Relaxed structures: Cmcm YGe3(010) on Fm-3m TaC(100)

5 cells of YGe3(010) on 8 of TaC(100), with [201] along [001]; the film is strained by +2.5% and −0.3% in the plane and −0.5% along its normal. The learned potential PET-MAD placed the film on the substrate, for up to three pairs of terminations. DFT then relaxed up to 6 Å on each side of the interface, with the rest of the substrate held and the rest of the film rigid, and the same atoms of each slab alone.

The interface (48 C, 60 Ge, 48 Ta and 20 Y atoms), relaxed in r2SCAN+rVV10:
176
Lattice="6.3008 6.3008 0 -6.3008 6.3008 0 0 0 46.08" pbc="T T F"
C 0.004 0.003 6.867
C -3.147 3.153 6.867
C 0.004 3.153 6.867
C 3.154 3.153 6.867
C -3.147 6.303 6.867
C 0.004 6.303 6.867
C 3.154 6.303 6.867
C 0.004 9.454 6.867
Ta -1.571 1.579 7.089
Ta 1.579 1.579 7.089
Ta -4.721 4.73 7.089
Ta -1.571 4.73 7.089
Ta 1.579 4.73 7.089
Ta 4.73 4.73 7.089
Ta -1.571 7.88 7.089
Ta 1.579 7.88 7.089
C -1.575 1.576 9.147
C 1.576 1.576 9.147
C -4.725 4.726 9.147
C -1.575 4.726 9.147
C 1.576 4.726 9.147
C 4.726 4.726 9.147
C -1.575 7.876 9.147
C 1.576 7.876 9.147
Ta 0 0 9.226
Ta -3.15 3.15 9.226
Ta 0 3.15 9.226
Ta 3.151 3.15 9.226
Ta -3.15 6.301 9.226
Ta 0 6.301 9.226
Ta 3.151 6.301 9.226
Ta 0 9.451 9.226
C 0 0 11.398
Ta -1.575 1.575 11.398
Ta 1.575 1.575 11.398
C -3.15 3.15 11.398
C 0 3.15 11.398
C 3.15 3.15 11.398
Ta -4.726 4.726 11.398
Ta -1.575 4.726 11.398
Ta 1.575 4.726 11.398
Ta 4.726 4.726 11.398
C -3.15 6.301 11.398
C 0 6.301 11.398
C 3.15 6.301 11.398
Ta -1.575 7.876 11.398
Ta 1.575 7.876 11.398
C 0 9.451 11.398
C -4.71 4.72 13.626
C -1.581 4.716 13.629
C 1.581 4.717 13.602
C 4.719 4.724 13.6
C -4.713 7.883 13.601
C -1.586 7.881 13.596
C 1.585 7.891 13.623
C 4.709 7.882 13.626
Ta -3.165 9.424 13.63
Ta 0.015 0.032 13.667
Ta 0.021 3.111 13.67
Ta -3.171 6.332 13.671
Ta 0.018 6.332 13.664
Ta 3.124 6.327 13.672
Ta 0.018 9.419 13.667
Ta 3.136 9.419 13.698
Ta 1.5 4.754 15.794
Ta 4.767 4.801 15.78
Ta -4.759 7.822 15.8
Ta -1.483 7.855 15.787
C -3.14 9.459 15.795
C -0.001 0.004 15.875
Ta -1.554 1.572 15.87
C 0.003 3.143 15.879
C -3.146 3.163 15.922
Ta -1.534 4.735 15.854
Ta -4.731 4.76 15.86
C -3.12 6.308 15.863
C 0.005 6.3 15.874
C 3.139 6.301 15.868
Ta 1.546 7.883 15.868
C 0.003 9.487 15.866
Ta -3.136 9.455 17.816
Ta -0.006 0.008 17.956
Ta 0.071 3.078 17.979
Ta 3.078 6.24 17.954
Ta 0.013 6.313 17.967
Ta -3.054 6.377 17.951
Ta -0.064 9.554 17.95
Ta -3.152 3.174 18.062
C 4.682 4.749 18.144
C -1.548 7.93 18.134
C -1.534 4.721 18.199
C 1.573 4.685 18.157
C -4.703 4.783 18.215
C 4.709 7.847 18.212
C -4.673 7.862 18.17
C 1.544 7.907 18.204
Y -0.772 4.604 20.636
Y -4.544 5.679 20.641
Y 4.486 7.095 20.649
Y 0.694 8.144 20.629
Y 3.104 3.272 20.766
Ge 0.595 2.06 21.442
Ge -0.667 10.724 21.442
Ge -3.19 3.23 21.476
Ge 1.902 5.758 21.491
Ge -1.979 7.031 21.46
Ge -1.287 2.646 23.084
Ge 3.773 5.135 23.122
Ge -0.05 6.39 23.094
Ge -3.842 7.651 23.101
Ge 1.21 10.131 23.082
Y -0.033 0.089 24.022
Y 1.217 3.889 24.029
Y -2.584 5.135 24.025
Y 2.504 7.645 24.029
Y -1.294 8.895 24.032
Ge 0.591 1.981 26.255
Ge -3.189 3.241 26.255
Ge 3.112 3.239 26.285
Ge -0.668 4.499 26.285
Ge -4.449 5.759 26.285
Ge 1.851 5.761 26.255
Ge -1.929 7.021 26.255
Ge 4.372 7.019 26.285
Ge 0.592 8.28 26.285
Ge -0.669 10.802 26.255
Ge 0.594 1.981 28.723
Ge -3.186 3.241 28.723
Ge 1.854 5.762 28.723
Ge -1.926 7.022 28.723
Ge -0.666 10.802 28.723
Ge 3.114 3.242 28.754
Ge -0.666 4.503 28.754
Ge -4.447 5.763 28.754
Ge 4.374 7.023 28.754
Ge 0.594 8.283 28.754
Y -1.297 2.612 30.99
Y 3.743 5.132 30.99
Y -0.037 6.392 30.99
Y -3.818 7.652 30.99
Y 1.223 10.173 30.99
Ge -0.037 0.092 31.944
Ge 1.223 3.873 31.944
Ge -2.558 5.133 31.944
Ge 2.483 7.653 31.944
Ge -1.297 8.914 31.944
Ge 3.112 3.242 33.532
Ge -0.669 4.502 33.532
Ge -4.449 5.762 33.532
Ge 4.372 7.022 33.532
Ge 0.592 8.282 33.532
Y 0.592 1.981 34.485
Y -3.189 3.241 34.485
Y 1.852 5.762 34.485
Y -1.929 7.022 34.485
Y -0.669 10.802 34.485
Ge -0.052 0.092 36.743
Ge 1.208 3.872 36.743
Ge -2.572 5.132 36.743
Ge 2.468 7.653 36.743
Ge -1.312 8.913 36.743
Ge -1.293 2.618 36.772
Ge 3.748 5.139 36.772
Ge -0.033 6.399 36.772
Ge -3.813 7.659 36.772
Ge 1.228 10.179 36.772
Ge -0.032 0.086 39.244
Ge 1.228 3.866 39.244
Ge -2.553 5.126 39.244
Ge 2.488 7.647 39.244
Ge -1.292 8.907 39.244
Ge -1.298 2.607 39.263
Ge 3.743 5.127 39.263
Ge -0.038 6.387 39.263
Ge -3.818 7.647 39.263
Ge 1.223 10.168 39.263

The strained slab of Cmcm YGe3(010) alone (60 Ge and 20 Y atoms), relaxed in r2SCAN+rVV10:
80
Lattice="6.3008 6.3008 0 -6.3008 6.3008 0 0 0 32" pbc="T T F"
Y 3.061 3.247 6.763
Y -0.719 4.507 6.763
Y -4.5 5.767 6.763
Y 4.321 7.027 6.763
Y 0.541 8.288 6.763
Ge 0.541 1.987 7.333
Ge -3.239 3.247 7.333
Ge 1.801 5.767 7.333
Ge -1.979 7.028 7.333
Ge -0.719 10.808 7.333
Ge -1.349 2.617 9.032
Ge 3.691 5.137 9.032
Ge -0.089 6.398 9.032
Ge -3.87 7.658 9.032
Ge 1.171 10.178 9.032
Y -0.089 0.097 9.977
Y 1.171 3.877 9.977
Y -2.609 5.137 9.977
Y 2.431 7.657 9.977
Y -1.349 8.918 9.977
Ge 0.54 1.986 12.194
Ge -3.241 3.247 12.194
Ge 3.061 3.244 12.224
Ge -0.72 4.505 12.224
Ge -4.5 5.765 12.224
Ge 1.8 5.767 12.194
Ge -1.981 7.027 12.194
Ge 4.321 7.025 12.224
Ge 0.54 8.285 12.224
Ge -0.72 10.807 12.194
Ge 0.543 1.987 14.662
Ge -3.238 3.247 14.662
Ge 3.062 3.248 14.693
Ge -0.718 4.508 14.693
Ge -4.498 5.768 14.693
Ge 1.803 5.767 14.662
Ge -1.978 7.027 14.662
Ge 4.323 7.028 14.693
Ge 0.542 8.289 14.693
Ge -0.718 10.808 14.662
Y -1.349 2.617 16.929
Y 3.692 5.138 16.929
Y -0.089 6.398 16.929
Y -3.869 7.658 16.929
Y 1.171 10.178 16.929
Ge -0.089 0.098 17.883
Ge 1.171 3.878 17.883
Ge -2.609 5.139 17.883
Ge 2.431 7.659 17.883
Ge -1.349 8.919 17.883
Ge 3.06 3.247 19.471
Ge -0.72 4.508 19.471
Ge -4.5 5.768 19.471
Ge 4.321 7.028 19.471
Ge 0.54 8.288 19.471
Y 0.54 1.987 20.424
Y -3.24 3.247 20.424
Y 1.8 5.767 20.424
Y -1.98 7.028 20.424
Y -0.72 10.808 20.424
Ge -1.344 2.624 22.711
Ge 1.157 3.878 22.682
Ge -2.624 5.138 22.682
Ge 3.696 5.144 22.711
Ge -0.084 6.404 22.711
Ge 6.197 6.398 22.682
Ge -3.865 7.665 22.711
Ge 2.417 7.658 22.682
Ge -1.364 8.918 22.682
Ge 1.176 10.185 22.711
Ge -0.084 0.091 25.183
Ge -1.349 2.612 25.202
Ge 1.176 3.872 25.183
Ge -2.604 5.132 25.183
Ge 3.691 5.133 25.202
Ge -0.089 6.393 25.202
Ge -3.869 7.653 25.202
Ge 2.436 7.652 25.183
Ge -1.344 8.912 25.183
Ge 1.171 10.173 25.202

The interface (48 C, 60 Ge, 48 Ta and 20 Y atoms), relaxed in r2SCAN+rVV10:
176
Lattice="6.3008 6.3008 0 -6.3008 6.3008 0 0 0 46.08" pbc="T T F"
C 0.004 0.003 6.923
C -3.147 3.153 6.923
C 0.004 3.153 6.923
C 3.154 3.153 6.923
C -3.147 6.303 6.923
C 0.004 6.303 6.923
C 3.154 6.303 6.923
C 0.004 9.454 6.923
Ta -1.571 1.579 7.145
Ta 1.579 1.579 7.145
Ta -4.721 4.73 7.145
Ta -1.571 4.73 7.145
Ta 1.579 4.73 7.145
Ta 4.73 4.73 7.145
Ta -1.571 7.88 7.145
Ta 1.579 7.88 7.145
C -1.575 1.576 9.203
C 1.576 1.576 9.203
C -4.725 4.726 9.203
C -1.575 4.726 9.203
C 1.576 4.726 9.203
C 4.726 4.726 9.203
C -1.575 7.876 9.203
C 1.576 7.876 9.203
Ta 0 0 9.282
Ta -3.15 3.15 9.282
Ta 0 3.15 9.282
Ta 3.151 3.15 9.282
Ta -3.15 6.301 9.282
Ta 0 6.301 9.282
Ta 3.151 6.301 9.282
Ta 0 9.451 9.282
C 0 0 11.454
Ta -1.575 1.575 11.454
Ta 1.575 1.575 11.454
C -3.15 3.15 11.454
C 0 3.15 11.454
C 3.15 3.15 11.454
Ta -4.726 4.726 11.454
Ta -1.575 4.726 11.454
Ta 1.575 4.726 11.454
Ta 4.726 4.726 11.454
C -3.15 6.301 11.454
C 0 6.301 11.454
C 3.15 6.301 11.454
Ta -1.575 7.876 11.454
Ta 1.575 7.876 11.454
C 0 9.451 11.454
Ta 0.017 0.042 13.719
Ta 0.011 3.084 13.71
C -4.717 4.725 13.667
C -1.579 4.725 13.661
C 1.584 4.729 13.672
C 4.718 4.723 13.665
Ta 0.021 6.341 13.71
Ta -3.164 6.355 13.72
Ta 3.145 6.363 13.729
C -4.715 7.877 13.689
C -1.588 7.876 13.67
C 1.584 7.876 13.685
C 4.717 7.877 13.691
Ta -3.172 9.42 13.721
Ta 0.014 9.387 13.713
Ta 3.128 9.415 13.725
Ta -1.508 1.591 15.926
Ta 1.538 1.57 15.92
C -3.142 3.156 15.944
C 0.008 3.161 15.939
Ta -1.518 4.731 15.877
Ta 1.542 4.712 15.902
C -3.147 6.289 15.917
C -0.001 6.291 15.919
C 3.156 6.297 15.938
C 6.294 6.297 15.936
Ta -1.53 7.896 15.892
Ta 1.539 7.854 15.909
C -3.144 9.449 15.943
C 0.001 9.462 15.927
Ta -1.544 11.038 15.88
Ta 1.515 11.025 15.882
Ta -3.144 3.205 18.062
Ta 0.017 3.219 18.128
C -1.559 4.726 18.063
C 1.58 4.739 18.14
Ta 3.142 6.241 18.092
Ta -3.149 6.253 18.068
Ta -0.053 6.318 18.097
Ta -3.094 9.456 18.118
Ta -0.015 9.476 18.104
C -1.564 11.021 18.09
C 1.562 11.023 18.112
Ta -0.019 12.562 18.107
C -1.586 7.857 18.166
C -1.582 1.584 18.269
C -4.722 7.878 18.316
C 1.592 7.885 18.285
Ge -1.721 2.409 20.414
Ge -4.498 7.502 20.416
Ge 1.508 7.565 20.391
Ge -3.175 5.154 20.617
Ge 3.193 5.199 20.683
Ge 0.401 3.847 20.768
Ge -0.709 6.169 20.757
Ge 5.672 6.21 20.793
Ge -2.113 9.064 20.751
Ge 0.363 10.046 20.753
Y 2.475 9.483 22.772
Y 0.001 1.86 22.945
Y 1.24 5.625 22.977
Y -2.482 6.962 22.963
Y -1.289 10.761 23.054
Ge 2.501 3.134 23.878
Ge -1.296 4.39 23.873
Ge -5.02 5.679 23.878
Ge 3.74 6.977 23.856
Ge 0.015 8.205 23.881
Ge 0.617 3.79 25.457
Ge -3.163 5.05 25.457
Ge 5.658 6.31 25.457
Ge 1.877 7.571 25.457
Ge -1.903 8.831 25.457
Y -1.903 2.53 26.41
Y 3.137 5.05 26.41
Y -0.643 6.31 26.41
Y -4.423 7.57 26.41
Y 0.617 10.091 26.41
Ge 2.507 3.159 28.646
Ge -1.274 4.42 28.646
Ge -5.054 5.68 28.646
Ge 3.767 6.94 28.646
Ge -0.013 8.2 28.646
Ge -0.013 1.897 28.676
Ge 1.247 5.678 28.676
Ge -2.533 6.938 28.676
Ge 2.508 9.458 28.676
Ge -1.273 10.718 28.676
Ge -0.011 1.901 31.145
Ge 2.51 3.16 31.114
Ge -1.271 4.42 31.114
Ge -5.051 5.68 31.114
Ge 1.249 5.681 31.145
Ge -2.531 6.941 31.145
Ge 3.77 6.94 31.114
Ge -0.011 8.2 31.114
Ge 2.509 9.461 31.145
Ge -1.271 10.722 31.145
Y 0.618 3.79 33.381
Y -3.162 5.051 33.381
Y 5.659 6.311 33.381
Y 1.879 7.571 33.381
Y -1.902 8.831 33.381
Ge -1.902 2.531 34.335
Ge 3.139 5.051 34.335
Ge -0.642 6.312 34.335
Ge -4.422 7.572 34.335
Ge 0.618 10.092 34.335
Ge -0.013 1.898 35.942
Ge 1.247 5.679 35.942
Ge -2.534 6.939 35.942
Ge 2.507 9.459 35.942
Ge -1.274 10.719 35.942
Y 2.506 3.159 36.793
Y -1.274 4.419 36.793
Y -5.054 5.679 36.793
Y 3.767 6.939 36.793
Y -0.014 8.199 36.793
Ge -1.878 2.526 39.223
Ge 0.614 3.784 39.232
Ge -3.166 5.044 39.232
Ge 3.163 5.046 39.223
Ge -0.618 6.306 39.223
Ge 5.655 6.304 39.232
Ge -4.398 7.566 39.223
Ge 1.874 7.564 39.232
Ge -1.906 8.824 39.232
Ge 0.642 10.086 39.223

The strained slab of Cmcm YGe3(010) alone (60 Ge and 20 Y atoms), relaxed in r2SCAN+rVV10:
80
Lattice="6.3008 6.3008 0 -6.3008 6.3008 0 0 0 33.6" pbc="T T F"
Ge 3.255 5.455 7.011
Ge -4.609 7.386 7.245
Ge 1.497 7.542 7.49
Ge 5.803 6.061 7.686
Ge 0.636 10.092 7.788
Ge -0.987 6.15 7.978
Ge -3.37 5.39 8.072
Ge -1.392 8.586 8.191
Ge 2.425 3.236 8.452
Ge 3.77 7.321 8.709
Y 0.007 1.891 10.139
Y 1.205 5.74 10.099
Y 2.441 9.506 10.163
Y -1.311 10.767 10.184
Y -2.633 7.028 10.398
Ge -1.297 4.423 11.045
Ge -5.103 5.713 11.101
Ge -0.048 8.237 11.08
Ge 2.459 3.247 11.191
Ge 3.714 6.951 11.239
Ge 0.585 3.823 12.706
Ge -3.196 5.083 12.706
Ge 5.625 6.344 12.706
Ge 1.845 7.604 12.706
Ge -1.936 8.864 12.706
Y -1.936 2.563 13.659
Y 3.105 5.083 13.659
Y -0.676 6.343 13.659
Y -4.456 7.604 13.659
Y 0.585 10.124 13.659
Ge -0.045 1.93 15.925
Ge 2.474 3.193 15.895
Ge -1.306 4.453 15.895
Ge -5.086 5.713 15.895
Ge 1.215 5.711 15.925
Ge -2.566 6.971 15.925
Ge 3.735 6.973 15.895
Ge -0.046 8.233 15.895
Ge 2.475 9.491 15.925
Ge -1.305 10.751 15.925
Ge -0.043 1.934 18.394
Ge 2.477 3.193 18.364
Ge -1.303 4.453 18.364
Ge -5.084 5.713 18.364
Ge 1.217 5.714 18.394
Ge -2.564 6.974 18.394
Ge 3.737 6.973 18.364
Ge -0.043 8.234 18.364
Ge 2.477 9.495 18.394
Ge -1.304 10.755 18.394
Y 0.586 3.824 20.63
Y -3.195 5.084 20.63
Y 5.627 6.344 20.63
Y 1.846 7.604 20.63
Y -1.934 8.864 20.63
Ge -1.934 2.564 21.584
Ge 3.106 5.085 21.584
Ge -0.674 6.345 21.584
Ge -4.455 7.605 21.584
Ge 0.586 10.125 21.584
Ge -0.046 1.931 23.191
Ge 1.214 5.712 23.191
Ge -2.566 6.972 23.191
Ge 2.474 9.492 23.191
Ge -1.306 10.752 23.191
Y 2.474 3.192 24.042
Y -1.306 4.452 24.042
Y -5.087 5.712 24.042
Y 3.734 6.972 24.042
Y -0.046 8.232 24.042
Ge -1.91 2.559 26.472
Ge 0.582 3.817 26.481
Ge -3.199 5.077 26.481
Ge 3.13 5.079 26.472
Ge -0.65 6.339 26.472
Ge 5.622 6.337 26.481
Ge -4.431 7.599 26.472
Ge 1.842 7.597 26.481
Ge -1.938 8.857 26.481
Ge 0.61 10.12 26.472

The interface (48 C, 60 Ge, 48 Ta and 20 Y atoms), relaxed in r2SCAN+rVV10:
176
Lattice="6.3008 6.3008 0 -6.3008 6.3008 0 0 0 46.08" pbc="T T F"
C 0.004 0.003 7.003
C -3.147 3.153 7.003
C 0.004 3.153 7.003
C 3.154 3.153 7.003
C -3.147 6.303 7.003
C 0.004 6.303 7.003
C 3.154 6.303 7.003
C 0.004 9.454 7.003
Ta -1.571 1.579 7.225
Ta 1.579 1.579 7.225
Ta -4.721 4.73 7.225
Ta -1.571 4.73 7.225
Ta 1.579 4.73 7.225
Ta 4.73 4.73 7.225
Ta -1.571 7.88 7.225
Ta 1.579 7.88 7.225
C -1.575 1.576 9.283
C 1.576 1.576 9.283
C -4.725 4.726 9.283
C -1.575 4.726 9.283
C 1.576 4.726 9.283
C 4.726 4.726 9.283
C -1.575 7.876 9.283
C 1.576 7.876 9.283
Ta 0 0 9.362
Ta -3.15 3.15 9.362
Ta 0 3.15 9.362
Ta 3.151 3.15 9.362
Ta -3.15 6.301 9.362
Ta 0 6.301 9.362
Ta 3.151 6.301 9.362
Ta 0 9.451 9.362
C 0 0 11.534
Ta -1.575 1.575 11.534
Ta 1.575 1.575 11.534
C -3.15 3.15 11.534
C 0 3.15 11.534
C 3.15 3.15 11.534
Ta -4.726 4.726 11.534
Ta -1.575 4.726 11.534
Ta 1.575 4.726 11.534
Ta 4.726 4.726 11.534
C -3.15 6.301 11.534
C 0 6.301 11.534
C 3.15 6.301 11.534
Ta -1.575 7.876 11.534
Ta 1.575 7.876 11.534
C 0 9.451 11.534
C 1.569 1.572 13.774
Ta -3.151 3.15 13.778
Ta 0.001 3.149 13.823
Ta 3.15 3.15 13.778
C -4.73 4.731 13.772
C -1.569 4.729 13.772
C 1.573 4.731 13.772
Ta -3.151 6.301 13.822
Ta 3.151 6.301 13.821
C -1.572 7.87 13.772
C 1.569 7.873 13.772
C 4.73 7.87 13.773
Ta 0 9.451 13.823
C -1.57 11.029 13.774
Ta 0 0 13.879
Ta 0.001 6.3 13.878
C 0 0 16.045
C 0.001 3.15 16.024
Ta -1.629 4.676 16.009
Ta 1.625 4.679 16.014
Ta 4.672 4.68 16.016
C -3.151 6.301 16.024
C 0 6.301 16.044
C 3.151 6.3 16.026
Ta -4.673 7.923 16.016
Ta -1.624 7.923 16.012
Ta 1.63 7.923 16.011
Ta 4.674 7.926 16.013
C -0.001 9.451 16.023
Ta 1.626 10.974 16.011
C -3.15 3.15 16.067
C 3.15 3.15 16.069
Ta 0.001 0 18.132
Ta -0.001 6.302 18.128
C 1.572 1.592 18.241
Ta 0.002 3.156 18.179
C -4.71 4.729 18.238
C -1.569 4.709 18.236
C 1.593 4.732 18.238
Ta -3.15 6.298 18.18
Ta 3.151 6.302 18.184
C -1.593 7.869 18.238
C 1.568 7.893 18.235
C 4.71 7.872 18.24
Ta -0.002 9.446 18.178
C -1.571 11.008 18.24
Ta -3.15 3.15 18.887
Ta 3.148 3.149 18.877
Ge -1.178 8.843 20.847
Ge -1.2 2.444 20.861
Ge 1.171 3.786 20.851
Ge -2.46 5.09 20.853
Ge 3.793 5.124 20.872
Ge -3.787 7.469 20.871
Ge 2.46 7.512 20.854
Ge 1.209 10.15 20.862
Ge -6.296 6.299 20.959
Ge 0.008 6.287 20.973
Ge 1.256 3.684 23.331
Ge -2.56 4.983 23.334
Ge 2.57 7.609 23.335
Ge -1.255 8.9 23.332
Ge -1.315 2.566 23.351
Ge 3.691 5.045 23.367
Ge -6.293 6.294 23.397
Ge -0.017 6.3 23.408
Ge -3.704 7.552 23.366
Ge 1.303 10.022 23.35
Y -0.627 4.404 25.588
Y -4.407 5.664 25.588
Y 4.414 6.924 25.588
Y 0.634 8.184 25.588
Y -3.147 9.444 25.588
Ge 0.633 1.884 26.542
Ge 1.894 5.665 26.542
Ge -1.887 6.925 26.542
Ge 3.154 9.445 26.542
Ge -0.627 10.705 26.542
Ge -1.258 2.513 28.13
Ge 3.783 5.033 28.13
Ge 0.002 6.293 28.13
Ge -3.778 7.554 28.13
Ge 1.262 10.074 28.13
Y 1.262 3.773 29.083
Y -2.518 5.033 29.083
Y 2.523 7.553 29.083
Y -1.258 8.814 29.083
Y 0.002 12.594 29.083
Ge 0.632 1.882 31.319
Ge -0.628 4.401 31.349
Ge -4.408 5.661 31.349
Ge 1.892 5.663 31.319
Ge -1.889 6.923 31.319
Ge 4.413 6.921 31.349
Ge 0.632 8.181 31.349
Ge -3.148 9.441 31.349
Ge 3.152 9.443 31.319
Ge -0.628 10.703 31.319
Ge 0.635 1.883 33.788
Ge -0.626 4.404 33.818
Ge -4.406 5.664 33.818
Ge 1.895 5.663 33.788
Ge -1.886 6.923 33.788
Ge 4.415 6.924 33.818
Ge 0.634 8.184 33.818
Ge -3.146 9.445 33.818
Ge 3.155 9.444 33.788
Ge -0.625 10.704 33.788
Y -1.257 2.512 36.029
Y 3.784 5.033 36.029
Y 0.003 6.293 36.029
Y -3.777 7.553 36.029
Y 1.264 10.073 36.029
Ge 1.265 3.775 36.99
Ge -2.516 5.035 36.99
Ge -6.296 6.296 36.99
Ge 2.525 7.556 36.99
Ge -1.256 8.816 36.99
Ge -0.627 4.406 38.708
Ge -4.407 5.666 38.708
Ge 4.414 6.926 38.708
Ge 0.633 8.186 38.708
Ge -3.147 9.447 38.708
Y 0.633 1.887 39.215
Y -3.147 3.147 39.215
Y 1.894 5.668 39.215
Y -1.887 6.928 39.215
Y -0.627 10.708 39.215

The strained slab of Cmcm YGe3(010) alone (60 Ge and 20 Y atoms), relaxed in r2SCAN+rVV10:
80
Lattice="6.3008 6.3008 0 -6.3008 6.3008 0 0 0 32" pbc="T T F"
Ge 0.036 0.042 6.813
Ge -1.224 2.562 6.836
Ge 1.297 3.822 6.813
Ge -2.484 5.082 6.813
Ge 3.817 5.082 6.836
Ge 0.036 6.343 6.836
Ge -3.744 7.603 6.836
Ge 2.557 7.603 6.813
Ge -1.224 8.863 6.813
Ge 1.296 10.123 6.836
Ge 0.034 0.047 9.27
Ge -1.226 2.567 9.3
Ge 1.294 3.827 9.27
Ge -2.486 5.087 9.27
Ge 3.815 5.087 9.3
Ge 0.034 6.347 9.3
Ge -3.746 7.607 9.3
Ge 2.554 7.608 9.27
Ge -1.226 8.868 9.27
Ge 1.295 10.128 9.3
Y 3.184 3.198 11.574
Y -0.596 4.458 11.574
Y -4.377 5.718 11.574
Y 4.444 6.979 11.574
Y 0.664 8.239 11.574
Ge 0.663 1.939 12.528
Ge -3.117 3.199 12.528
Ge 1.924 5.719 12.528
Ge -1.857 6.979 12.528
Ge -0.597 10.76 12.528
Ge -1.228 2.568 14.116
Ge 3.813 5.088 14.116
Ge 0.032 6.348 14.116
Ge -3.748 7.608 14.116
Ge 1.292 10.129 14.116
Y 0.032 0.047 15.069
Y 1.292 3.828 15.069
Y -2.488 5.088 15.069
Y 2.553 7.608 15.069
Y -1.228 8.868 15.069
Ge 0.662 1.937 17.305
Ge -3.119 3.197 17.305
Ge 3.183 3.195 17.335
Ge -0.598 4.455 17.335
Ge -4.378 5.715 17.335
Ge 1.922 5.717 17.305
Ge -1.858 6.978 17.305
Ge 4.443 6.976 17.335
Ge 0.662 8.236 17.335
Ge -0.598 10.758 17.305
Ge 0.665 1.937 19.774
Ge -3.116 3.198 19.774
Ge 3.185 3.198 19.804
Ge -0.596 4.459 19.804
Ge -4.376 5.719 19.804
Ge 1.925 5.718 19.774
Ge -1.856 6.978 19.774
Ge 4.445 6.979 19.804
Ge 0.664 8.239 19.804
Ge -0.595 10.758 19.774
Y -1.227 2.567 22.015
Y 3.814 5.087 22.015
Y 0.034 6.348 22.015
Y -3.747 7.608 22.015
Y 1.294 10.128 22.015
Ge 0.035 0.05 22.976
Ge 1.295 3.83 22.976
Ge -2.486 5.09 22.976
Ge 2.555 7.61 22.976
Ge -1.226 8.871 22.976
Ge 3.184 3.2 24.694
Ge -0.597 4.461 24.694
Ge -4.377 5.721 24.694
Ge 4.444 6.981 24.694
Ge 0.664 8.241 24.694
Y 0.663 1.942 25.201
Y -3.117 3.202 25.201
Y 1.924 5.722 25.201
Y -1.857 6.982 25.201
Y -0.597 10.763 25.201
